Relaxed structures: amorphous SiO2/HfO2 with an oxide layer of 50% Dy and 50% Te

Each slab has the added oxide between SiO2 below and HfO2 above. Learned potentials melted, quenched and relaxed it. DFT then relaxed only its middle, for up to 12 steps.

A slab (Dy4Hf24O110Si24Te4), relaxed in r2SCAN:
166
Lattice="10.5 0 0 0 10.5 0 0 0 30" pbc="T T F"
O 7.008 1.477 5.411
O 7.602 4.289 5.444
O 7.91 9.407 5.496
O 3.692 1.853 5.611
O 3.615 4.779 5.712
O 8.846 6.849 5.669
O 2.352 7.379 5.787
O 5.194 10.15 5.815
O 0.074 8.82 6.02
O 2.514 9.981 6.113
Si 6.789 10.482 6.056
Si 7.038 2.917 6.181
Si 9.007 8.393 6.222
Si 7.943 5.652 6.316
Si 3.836 0.393 6.365
Si 3.943 3.288 6.366
Si 2.973 6.073 6.534
Si 1.629 8.667 6.508
O 6.534 6.389 6.629
O 5.534 3.272 6.722
O 8.116 2.613 7.347
O 1.665 5.462 7.285
O 4.109 6.675 7.54
O 2.869 3.189 7.595
O 8.678 5.124 7.68
O 6.96 10.434 7.676
O 8.649 8.45 7.821
O 0.127 3.354 7.899
O 3.984 0.674 7.971
Si 5.672 6.67 7.96
Si 1.584 4.051 8.063
O 1.655 8.47 8.134
Si 9.042 3.619 8.195
Si 7.398 9.168 8.596
O 6.181 8.06 8.656
O 5.913 5.393 8.928
Si 3.508 0.661 9.542
O 1.777 4.3 9.681
Si 1.876 8.726 9.684
O 8.874 3.291 9.766
O 2.119 10.311 9.794
O 7.901 9.694 10.022
O 3.05 2.103 10.134
O 4.674 0.081 10.447
O 3.107 7.957 10.37
O 0.493 8.201 10.379
Si 5.969 5.543 10.542
Si 2.028 3.139 10.803
O 7.531 5.459 10.909
O 5.444 6.986 11.055
O 0.565 2.519 11.171
Si 9.462 2.72 11.164
O 5.047 4.45 11.29
O 8.783 1.269 11.468
Si 8.215 10.257 11.497
Si 4.002 7.495 11.645
Si 10.385 7.991 11.828
O 9.525 6.629 12.108
O 2.714 3.668 12.193
Si 8.423 5.382 12.238
O 3.24 6.179 12.244
O 9.358 9.217 12.16
O 9.101 3.897 12.273
Dy 4.815 0.09 12.526
O 6.042 1.966 12.495
Si 3.925 4.725 12.454
O 7.008 9.885 12.5
O 4.317 8.52 12.812
O 1.118 8.061 12.899
O 2.894 0.593 13.626
O 7.555 5.745 13.553
Dy 7.8 8.213 13.764
O 4.646 4.752 13.908
Te 6.554 2.519 14.143
O 8.309 1.906 14.412
Te 1.145 7.432 14.699
O 0.394 0.831 14.902
O 9.829 7.695 14.9
O 5.615 1.08 15.084
Te 2.149 0.432 15.28
Hf 5.906 5.603 15.299
O 8.107 9.632 15.311
O 1.964 8.968 15.43
O 6.781 7.315 15.492
Te 9.127 4.294 15.87
Hf 9.073 0.718 15.985
O 7.251 4.387 16.206
O 4.538 5.997 16.654
Si 5.875 1.043 16.759
O 9.753 2.819 16.858
O 9.395 5.882 16.873
Dy 8.341 8.054 16.947
O 7.448 1.201 17.036
O 9.935 9.757 17.172
O 5.157 2.375 17.346
O 5.399 10.091 17.288
O 1.983 6.475 17.574
Si 3.54 6.202 17.912
Dy 0.136 5.903 18.741
O 6.888 8.013 18.733
O 3.72 4.809 18.826
O 3.941 7.601 18.838
O 1.246 0.956 18.852
O 1.286 4.064 18.914
O 9.541 7.927 18.991
O 9.165 0.941 19.121
O 9.217 4.188 19.099
Hf 5.17 9.344 19.13
Hf 10.422 9.858 19.105
Hf 5.124 3.208 19.163
O 4.207 0.721 19.297
Hf 0.028 2.598 19.387
O 6.326 4.753 19.433
O 6.665 2.386 20.228
O 1.555 9.36 20.221
Hf 2.629 0.774 20.421
Hf 8.036 7.984 20.39
Hf 7.871 4.271 20.491
Hf 2.487 4.401 20.547
O 1.363 6.211 20.544
O 6.662 9.777 20.453
Hf 7.854 0.884 20.621
Hf 2.747 7.679 20.623
O 3.937 2.846 20.825
O 1.411 2.517 20.877
O 8.705 6.133 20.927
O 3.978 9.383 20.989
O 9.226 9.607 20.956
O 9.157 2.57 21.075
O 3.862 6.047 21.126
O 2.725 0.845 22.669
O 7.975 0.827 22.668
O 2.726 4.338 22.662
O 7.975 4.328 22.663
O 2.725 7.847 22.665
O 7.975 7.831 22.666
O 0.005 0.838 22.864
O 5.255 0.836 22.861
O 0.004 4.335 22.864
O 5.254 4.335 22.858
O 0.003 7.84 22.865
O 5.254 7.839 22.86
Hf 4.139 2.586 23.147
Hf 9.39 2.585 23.149
Hf 4.143 6.087 23.143
Hf 9.393 6.084 23.149
Hf 4.138 9.588 23.151
Hf 9.389 9.587 23.152
Hf 6.727 4.33 24.248
Hf 1.475 0.84 24.255
Hf 6.724 0.831 24.252
Hf 1.48 4.338 24.25
Hf 1.477 7.841 24.252
Hf 6.726 7.831 24.251
O 2.773 2.594 24.624
O 8.02 2.579 24.62
O 2.776 6.09 24.616
O 8.024 6.075 24.621
O 2.771 9.592 24.625
O 8.02 9.576 24.626
O 0.33 2.59 24.68
O 5.578 2.584 24.675
O 0.335 6.09 24.675
O 5.582 6.084 24.672
O 0.328 9.592 24.681
O 5.577 9.583 24.678

A slab (Dy4Hf24O110Si24Te4), relaxed in r2SCAN:
166
Lattice="10.5 0 0 0 10.5 0 0 0 30" pbc="T T F"
O 9.705 2.914 5.449
O 0.666 5.363 5.368
O 2.442 7.147 5.737
O 4.953 0.424 5.808
O 10.183 0.298 5.877
O 7.594 1.298 5.888
O 0.193 8.203 5.974
O 2.316 9.972 5.974
Si 9.18 1.547 6.226
Si 10.303 4.247 6.183
O 4.221 5.457 6.216
Si 0.956 6.766 6.191
O 5.508 2.968 6.343
O 4.506 8.368 6.436
Si 0.749 9.684 6.44
Si 6.073 1.426 6.49
O 6.653 5.391 6.481
Si 3.874 9.891 6.511
O 9.153 5.271 6.642
Si 3.725 6.947 6.673
Si 5.353 4.503 6.86
O 0.578 3.699 7.504
Si 7.882 5.614 7.486
O 9.308 1.839 7.825
O 0.909 6.389 7.79
O 6.154 0.969 8.056
O 7.91 7.113 8.137
O 0.769 9.697 8.073
O 3.804 10.355 8.075
O 3.369 6.848 8.27
O 5.13 4.514 8.481
Si 10.492 2.656 8.6
O 7.689 4.542 8.708
Si 4.909 0.551 9.025
O 1.204 1.643 8.978
Si 2.011 6.292 8.976
Si 0.946 0.133 9.407
O 4.372 2.038 9.521
Si 5.221 3.425 9.735
Si 7.956 7.557 9.713
O 9.622 3.229 9.845
O 1.995 4.82 9.79
Si 8.07 3.713 10.031
O 8.428 9.048 10.039
O 6.719 2.816 10.107
O 1.67 7.288 10.224
O 5.621 10.237 10.249
O 10.099 0.312 10.269
O 6.426 7.546 10.295
O 3.938 8.439 10.328
O 9.041 6.643 10.495
O 2.125 10.468 10.507
Si 5.424 8.698 10.869
O 4.74 4.348 10.961
Si 2.828 7.751 11.245
Si 9.13 9.947 11.199
O 1.517 2.528 11.318
Si 1.551 4.148 11.274
O 8.108 4.535 11.43
O 0.212 4.943 11.723
Si 2.24 1.104 11.756
Si 9.271 5.642 11.758
O 8.058 0.286 12.044
O 3.73 6.609 12.002
O 3.737 1.157 12.229
O 10.103 9.08 12.243
Si 4.077 5.012 12.265
O 2.604 4.424 12.474
O 2.25 8.533 12.511
O 5.484 8.879 12.459
Dy 5.796 0.706 12.611
O 1.271 0.463 12.927
O 5.968 2.801 12.951
Si 0.982 9.374 13.123
O 8.999 6.332 13.197
O 4.943 5.149 13.604
O 8.614 2.898 13.661
Te 7.912 7.92 13.749
Te 6.834 4.112 13.894
Te 8.873 1.143 14.223
Dy 4.411 7.483 14.27
O 7.042 0.681 14.517
O 6.56 7.041 14.628
O 0.952 8.882 14.624
O 8.825 8.588 15.181
O 4.527 9.389 15.291
O 6.391 3.555 15.624
O 3.063 6.745 15.752
O 8.792 1.694 16.063
O 4.591 1.549 16.391
Hf 6.632 1.708 16.442
Hf 0.085 8.392 16.355
O 9.923 6.515 16.656
Te 4.379 10.057 17.034
O 10.284 10.164 16.977
O 6.314 10.192 17.192
Dy 3.326 3.15 17.343
Hf 10.233 1.526 17.651
O 1.621 1.982 17.659
Hf 3.012 6.676 17.674
O 4.346 5.15 17.928
O 9.536 3.456 17.962
O 1.454 8.076 18.02
O 4.44 8.144 18.058
Hf 9.94 5.359 18.178
O 7.051 1.944 18.288
O 1.612 4.979 18.257
O 8.243 8.575 18.722
O 4.494 2.839 19.055
Hf 7.41 10.404 19.13
O 9.22 0.956 19.252
O 8.334 5.59 19.304
O 5.053 10.418 19.463
Hf 4.855 4.958 19.849
O 3.181 6.616 19.942
Dy 8.347 2.98 19.964
O 0.231 6.518 19.951
O 6.01 6.646 20.064
Hf 1.258 8.263 20.119
Hf 4.775 8.355 20.091
Hf 8.039 7.368 20.201
Hf 1.48 4.96 20.307
Hf 5.188 1.69 20.476
O 7.011 1.18 20.697
O 6.342 3.798 20.672
O 10.331 3.951 20.651
O 6.704 9.005 20.7
O 10.135 9.051 20.723
O 3.014 9.174 20.715
O 3.216 4.107 20.785
O 1.385 7.841 22.343
O 8.379 7.841 22.347
O 1.377 2.59 22.362
O 4.88 2.588 22.357
O 8.378 2.592 22.356
O 4.88 7.839 22.354
O 1.385 5.116 22.546
O 4.882 5.115 22.547
O 8.383 5.119 22.545
O 1.383 10.371 22.54
O 8.381 10.369 22.548
O 4.884 10.367 22.553
Hf 3.133 4 22.84
Hf 6.632 4.002 22.836
Hf 10.131 4.004 22.841
Hf 3.132 9.253 22.832
Hf 6.633 9.254 22.838
Hf 10.132 9.256 22.826
Hf 1.381 1.335 23.942
Hf 4.883 1.339 23.942
Hf 8.382 1.34 23.94
Hf 1.385 6.593 23.93
Hf 4.884 6.586 23.937
Hf 8.383 6.591 23.933
O 3.132 2.632 24.316
O 6.63 2.633 24.311
O 10.125 2.636 24.318
O 3.127 7.884 24.307
O 6.635 7.882 24.31
O 10.133 7.887 24.297
O 3.128 0.19 24.361
O 6.635 0.19 24.368
O 10.134 0.192 24.358
O 3.135 5.442 24.362
O 6.633 5.44 24.36
O 10.134 5.447 24.36

A slab (Dy4Hf24O110Si24Te4), relaxed in r2SCAN:
166
Lattice="10.5 0 0 0 10.5 0 0 0 30" pbc="T T F"
O 9.567 7.525 5.282
O 6.724 8.22 5.261
O 1.742 6.793 5.738
O 4.538 7.1 5.782
Si 8.147 7.855 6.05
Si 5.357 8.448 6.199
Si 0.199 6.823 6.261
O 7.968 3.675 6.431
O 10.166 5.298 6.51
Si 3.17 6.574 6.51
O 4.016 9.436 6.542
O 6.979 1.038 6.723
O 5.403 3.307 6.711
O 3.407 5.007 6.762
O 8.493 9.266 6.832
O 7.877 6.436 6.895
Si 6.842 2.643 7.059
Si 8.683 5.002 7.116
Si 7.304 10.127 7.544
O 6.141 8.973 7.556
Si 4.506 4.257 7.678
O 0.11 7.643 7.663
O 3.148 7.397 7.915
Si 3.329 9.028 7.99
O 1.824 9.548 8.239
O 5.345 5.358 8.591
O 6.963 2.756 8.669
O 3.683 3.305 8.689
O 8.854 4.557 8.69
Si 0.592 8.653 8.826
O 7.638 0.006 9.071
O 9.391 1.949 9.316
O 4.172 9.455 9.306
O 10.077 9.801 9.31
Si 8.319 3.212 9.45
Si 9.053 0.423 9.779
Si 5.472 5.788 10.138
O 0.828 7.719 10.108
Si 3.697 3.444 10.299
O 4.689 7.154 10.431
O 6.98 6.051 10.656
O 4.856 4.471 10.835
Si 4.325 8.694 10.77
O 2.336 4.072 10.934
O 8.092 3.442 10.984
O 3.942 2.038 11.09
O 9.12 0.422 11.408
O 10.466 5.536 11.367
Si 10.495 7.116 11.361
O 8.931 7.629 11.447
O 5.468 9.462 11.636
O 3.068 8.584 11.815
Si 7.689 6.719 11.932
Dy 9.669 3.851 12.305
Si 2.468 4.514 12.514
Si 4.265 2.253 12.667
O 2.784 6.082 12.679
O 0.729 7.737 12.677
O 5.855 2.217 12.862
O 6.676 7.528 12.876
Si 2.324 7.625 12.905
Si 8.771 0.37 12.972
O 8.175 5.534 13.007
Si 6.157 9.071 13.068
O 3.747 3.709 13.152
O 7.493 9.969 13.248
O 1.204 3.853 13.273
O 8.362 1.924 13.406
O 3.517 1.095 13.553
O 10.012 10.444 13.922
Si 6.916 2.347 14.045
O 2.642 8.082 14.446
O 5.308 9.102 14.399
O 9.549 3.99 14.591
O 6.926 3.89 14.679
Te 8.077 5.427 15.005
O 1.17 5.841 15.133
O 1.409 1.064 15.344
O 6.431 1.46 15.281
Te 3.322 0.977 15.445
Te 0.78 4.053 15.447
Si 10.472 0.206 15.487
O 3.631 2.761 15.847
O 6.464 6.015 15.909
O 9.33 1.216 16.101
Te 2.258 7.356 16.213
O 3.787 6.229 16.323
Dy 5.484 8.082 16.289
O 0.146 9.471 16.471
Dy 5.149 4.2 16.668
Hf 7.555 1.132 16.924
O 3.482 8.866 16.887
O 10.262 4.455 17.032
O 6.83 9.742 17.035
O 6.991 3.108 17.492
O 4.482 2.798 18.626
O 8.346 0.486 18.747
O 5.311 8.022 18.658
Dy 10.46 9.453 18.716
O 1.926 0.233 18.787
O 5.327 5.207 18.807
O 1.727 8.14 18.767
O 5.115 0.126 18.912
O 1.786 5.485 18.89
O 8.635 5.583 18.909
O 8.564 8.308 18.862
Hf 10.447 4.468 19.003
Hf 3.441 9.287 18.982
Hf 6.862 9.353 19.155
Hf 7.172 4.187 19.259
O 1.364 2.996 19.358
Hf 3.202 4.027 19.493
O 9.059 3.119 19.603
Hf 5.016 1.523 20.341
Hf 5.231 6.716 20.34
Hf 1.759 1.328 20.428
Hf 1.671 6.91 20.4
Hf 8.701 6.97 20.426
Hf 8.484 1.452 20.497
O 6.724 2.638 20.459
O 3.524 7.909 20.517
O 10.454 8.011 20.589
O 10.37 0.5 20.733
O 6.856 7.929 20.691
O 10.457 5.46 20.846
O 3.412 0.1 20.873
O 6.889 0.134 20.88
O 3.368 2.648 20.914
O 3.501 5.419 20.907
O 6.918 5.407 20.908
O 1.665 6.584 22.548
O 8.661 6.589 22.548
O 1.657 1.335 22.556
O 5.168 1.336 22.553
O 8.662 1.342 22.553
O 5.16 6.587 22.55
O 1.663 4.055 22.744
O 5.161 4.057 22.74
O 8.662 4.062 22.748
O 1.66 9.307 22.745
O 5.161 9.309 22.75
O 8.661 9.312 22.744
Hf 3.412 5.173 23.031
Hf 6.911 5.175 23.03
Hf 10.413 5.173 23.031
Hf 3.411 10.421 23.036
Hf 6.911 10.427 23.038
Hf 10.411 10.427 23.037
Hf 1.661 2.588 24.139
Hf 5.162 2.59 24.135
Hf 8.661 2.589 24.139
Hf 1.66 7.835 24.134
Hf 5.16 7.836 24.137
Hf 8.66 7.839 24.133
O 3.413 1.292 24.505
O 6.915 1.294 24.513
O 10.409 1.294 24.514
O 3.411 6.54 24.506
O 6.91 6.543 24.505
O 10.413 6.543 24.502
O 3.412 3.734 24.561
O 6.909 3.737 24.56
O 10.412 3.736 24.562
O 3.408 8.983 24.564
O 6.911 8.985 24.563
O 10.409 8.984 24.561

A slab (Dy4Hf24O110Si24Te4), relaxed in r2SCAN:
166
Lattice="10.5 0 0 0 10.5 0 0 0 30" pbc="T T F"
O 8.241 4.316 5.49
O 5.349 4.508 5.623
O 0.232 5.026 5.61
O 10.277 2.437 6.012
O 2.716 5.594 6.024
O 0.695 7.567 6.08
Si 9.689 3.949 6.196
Si 6.854 4.629 6.305
O 0.072 10.287 6.258
Si 1.188 6.043 6.427
O 2.595 9.152 6.439
O 8.18 1.117 6.452
Si 3.985 4.705 6.549
O 5.634 1.477 6.672
Si 0.996 9.025 6.747
Si 9.772 1.103 6.81
O 3.477 3.138 6.787
O 6.851 6.189 6.815
O 5.046 8.304 7.252
Si 7.044 1.832 7.367
Si 4.295 1.884 7.484
O 6.988 3.467 7.457
Si 3.743 9.258 7.588
O 3.729 0.395 7.802
O 9.613 4.097 7.823
O 4.532 5.652 7.799
Si 5.669 6.847 7.754
O 0.929 5.877 8.038
O 0.747 9.041 8.357
O 9.845 1.242 8.462
O 7.288 1.22 8.863
O 4.702 2.615 8.869
Si 10.188 5.199 8.862
O 3.22 8.6 8.981
O 8.946 6.193 9.146
O 6.398 7.083 9.179
Si 8.712 1.34 9.638
Si 1.752 8.877 9.664
O 2.586 3.97 9.765
Si 7.608 6.426 10.009
Si 3.679 2.818 10.091
O 0.179 4.587 10.259
O 2.888 1.466 10.392
O 8.832 2.782 10.382
O 1.611 7.567 10.609
O 7.264 4.974 10.657
O 1.485 10.097 10.654
O 8.795 0.217 10.808
Si 1.55 4.16 10.998
O 7.814 7.53 11.186
O 4.412 3.397 11.394
Si 7.964 3.705 11.373
Si 1.806 0.971 11.58
O 6.827 2.679 11.928
O 10.181 6.629 11.938
O 1.52 2.855 11.975
O 1.985 5.386 11.998
Si 1.287 6.877 12.021
Si 9.425 0.052 12.309
O 0.326 0.798 12.389
Si 8.908 7.502 12.362
Si 5.424 3.159 12.599
O 8.838 4.213 12.661
O 9.442 8.97 12.693
O 2.852 0.586 12.79
O 4.607 7.797 12.914
Te 5.656 9.31 13.247
O 5.681 4.585 13.279
O 1.673 7.544 13.434
O 8.433 0.567 13.517
O 4.87 2.052 13.637
O 8.295 6.591 13.583
Hf 4.537 6.027 13.917
Si 9.034 5.17 13.989
Si 3.681 0.998 14.104
O 0.091 5.364 14.413
O 6.868 8.565 14.374
Te 8.165 2.261 14.454
Dy 1.474 3.482 14.452
O 9.972 2.625 14.59
O 4.513 10.147 14.569
O 3.081 5.094 14.777
O 2.744 1.645 15.233
O 8.141 4.756 15.284
Hf 0.803 7.219 15.258
O 5.461 6.369 15.533
O 9.404 7.451 15.775
Hf 7.423 7.065 15.946
O 0.8 9.173 15.956
O 7.858 1.922 16.258
Te 9.663 10.058 16.385
O 1.713 3.783 16.607
O 5.699 3.819 16.819
O 1.776 6.774 16.936
O 10.468 1.086 17.009
Dy 3.925 4.907 16.976
O 6.951 8.571 17.041
Hf 7.561 3.947 17.19
Dy 2.052 1.42 17.54
O 7.573 5.915 17.714
O 9.496 3.765 17.969
Hf 0.795 4.665 18.095
O 9.665 9.277 18.145
O 3.754 2.737 18.22
O 4.787 6.736 18.331
O 1.973 9.811 18.322
O 10.309 6.392 18.427
Hf 0.942 8.07 18.45
O 4.674 10.04 18.572
Te 5.929 1.43 18.704
Hf 5.927 8.432 18.694
O 7.442 2.806 19.077
O 2.546 5.039 19.107
O 7.166 0.056 19.192
O 1.073 2.92 19.192
Hf 9.466 2.814 19.788
Dy 8.712 6.339 19.8
O 2.279 7.824 19.902
O 7.466 8.12 19.931
Hf 3.124 3.035 20.033
Hf 3.78 6.369 20.024
Hf 8.809 9.705 20.032
Hf 3.216 9.768 19.953
O 2.546 1.099 20.11
O 9.836 0.956 20.415
O 5.083 1.523 20.378
O 10.121 8.176 20.377
O 4.627 4.58 20.516
O 9.959 4.59 20.502
O 4.763 8.197 20.505
O 3.606 2.869 22.117
O 8.855 2.863 22.118
O 3.604 6.364 22.117
O 8.854 6.367 22.117
O 3.604 9.863 22.116
O 8.854 9.866 22.118
O 0.885 2.864 22.314
O 6.133 2.864 22.315
O 0.883 6.36 22.314
O 6.133 6.366 22.313
O 0.881 9.863 22.314
O 6.134 9.865 22.314
Hf 5.022 1.114 22.598
Hf 10.27 1.114 22.6
Hf 5.019 4.615 22.601
Hf 10.27 4.612 22.601
Hf 5.019 8.116 22.599
Hf 10.269 8.112 22.6
Hf 2.357 2.864 23.704
Hf 7.607 2.864 23.704
Hf 2.357 6.361 23.704
Hf 7.606 6.365 23.703
Hf 2.356 9.862 23.701
Hf 7.608 9.864 23.705
O 1.212 1.114 24.127
O 3.654 1.116 24.069
O 6.462 1.114 24.129
O 8.904 1.117 24.075
O 1.21 4.612 24.13
O 3.653 4.617 24.076
O 6.46 4.616 24.128
O 8.901 4.615 24.072
O 1.213 8.112 24.124
O 3.654 8.114 24.074
O 6.463 8.117 24.127
O 8.905 8.115 24.076

A slab (Dy4Hf24O110Si24Te4), relaxed in r2SCAN:
166
Lattice="10.5 0 0 0 10.5 0 0 0 30" pbc="T T F"
O 6.974 1.133 5.368
O 4.211 0.313 5.549
O 1.548 0.157 5.593
O 9.504 0.503 5.558
O 8.792 3.213 5.558
Si 8.408 1.641 5.957
O 10.424 8.464 6.086
Si 5.689 0.572 6.219
O 9.564 5.928 6.206
Si 2.854 0.858 6.265
O 3.076 2.492 6.34
Si 0.152 10.073 6.252
Si 8.686 4.574 6.503
O 7.142 5.053 6.485
O 6.045 9.573 6.713
Si 9.586 7.378 6.983
O 4.683 4.481 7.102
O 8.088 7.968 7.083
O 5.433 1.809 7.255
Si 4.251 2.934 7.401
Si 5.97 5.375 7.549
O 8.391 1.663 7.592
O 5.741 6.997 7.628
Si 6.633 8.383 7.626
O 2.651 0.529 7.875
O 0.504 2.255 7.93
O 0.215 10.229 7.887
O 9.149 4.119 7.997
Si 9.465 2.589 8.394
Si 1.196 0.878 8.509
O 10.138 7.206 8.517
O 3.826 2.789 8.941
O 6.43 4.784 8.985
O 6.766 9.087 9.068
O 0.853 5.306 9.841
O 1.734 1.195 10.013
O 9.448 2.3 9.965
Si 0.063 6.719 9.95
Si 2.999 2.242 10.234
Si 6.487 4.695 10.605
O 9.195 6.442 10.74
Si 6.685 9.372 10.673
O 1.008 7.761 10.764
O 7.376 0.323 10.92
O 2.373 3.509 10.991
O 7.846 3.951 11.065
Si 1.276 4.613 11.249
O 6.597 6.186 11.215
O 4.049 1.662 11.309
Si 9.179 3.117 11.329
O 5.235 3.977 11.303
O 5.184 9.365 11.359
O 7.67 8.428 11.532
Si 7.996 6.862 11.715
O 10.437 3.932 11.867
O 1.867 5.748 12.213
Si 1.654 7.361 12.226
Si 4.888 2.703 12.272
O 3.16 7.954 12.333
Si 7.56 0.997 12.368
O 8.877 1.995 12.476
O 6.307 1.961 12.567
Si 4.293 9.026 12.697
O 8.376 6.446 13.208
O 0.625 7.771 13.385
O 3.443 10.264 13.41
O 7.83 0.134 13.695
O 4.29 2.956 13.716
O 0.492 0.602 13.825
O 5.385 8.546 13.825
Te 2.217 0.804 14.505
O 0.442 5.14 14.526
Hf 9.887 6.798 14.626
Hf 9.247 1.198 14.787
Te 6.29 7.11 14.783
Te 5.67 1.311 15.121
O 7.988 7.849 15.279
O 7.384 2.17 15.449
O 10.066 2.831 15.615
Si 0.024 4.384 15.904
O 1.924 10.172 15.937
O 9.109 5.243 16.174
O 5.605 4.884 16.276
O 0.322 7.575 16.271
O 9.29 10.435 16.29
O 4.754 2.303 16.445
Te 3.762 4.279 16.356
O 5.714 7.721 16.435
O 5.839 0.063 16.513
O 3.313 6.104 16.863
Dy 7.594 3.873 16.968
O 1.164 4.618 17.015
Dy 7.429 9.211 17.083
Hf 0.426 9.308 17.127
O 4.053 3.994 18.248
Hf 1.665 6.337 18.226
Dy 5.155 6.394 18.272
O 9.395 8.597 18.445
O 1.632 8.572 18.487
Dy 4.986 1.348 18.587
O 9.529 3.169 18.591
O 7.107 5.298 18.574
O 6.905 2.655 18.705
O 7.045 0.118 18.815
O 2.765 1.547 18.769
O 6.794 7.924 18.8
O 0.121 0.558 18.858
O 10.264 5.952 18.933
Hf 8.607 1.374 19.294
Hf 8.479 6.684 19.255
O 3.312 6.92 19.266
Si 1.511 1.147 19.652
O 4.678 10.015 19.732
O 1.754 4.843 19.795
Hf 10.286 4.14 20.144
Hf 3.545 4.018 20.288
Hf 6.817 3.983 20.314
Hf 3.162 8.673 20.287
Hf 6.56 9.232 20.343
Hf 10.333 9.202 20.332
O 5.128 5.144 20.371
O 1.149 2.42 20.641
O 8.514 5.147 20.637
O 1.696 10.313 20.577
O 4.974 2.543 20.654
O 8.707 10.401 20.654
O 8.426 2.582 20.843
O 8.517 7.876 20.822
O 1.306 7.785 20.866
O 5.053 7.894 20.872
O 3.214 3.73 22.434
O 6.725 3.728 22.437
O 10.222 3.73 22.438
O 3.218 8.977 22.429
O 6.726 8.977 22.431
O 10.22 8.978 22.43
O 3.216 1.201 22.629
O 6.722 1.2 22.627
O 10.218 1.201 22.632
O 3.22 6.45 22.63
O 6.718 6.448 22.626
O 10.217 6.449 22.63
Hf 1.468 2.317 22.921
Hf 4.969 2.314 22.913
Hf 8.47 2.318 22.919
Hf 1.468 7.564 22.912
Hf 4.97 7.564 22.914
Hf 8.469 7.566 22.912
Hf 3.217 4.978 24.021
Hf 6.718 4.98 24.02
Hf 10.218 4.979 24.023
Hf 3.217 10.225 24.016
Hf 6.721 10.229 24.016
Hf 10.218 10.226 24.017
O 1.467 0.872 24.447
O 4.969 0.873 24.439
O 8.468 0.875 24.446
O 1.47 3.682 24.397
O 4.965 3.683 24.385
O 8.473 3.684 24.396
O 1.467 6.125 24.444
O 4.97 6.126 24.447
O 8.465 6.127 24.444
O 1.471 8.929 24.386
O 4.97 8.932 24.385
O 8.472 8.932 24.387
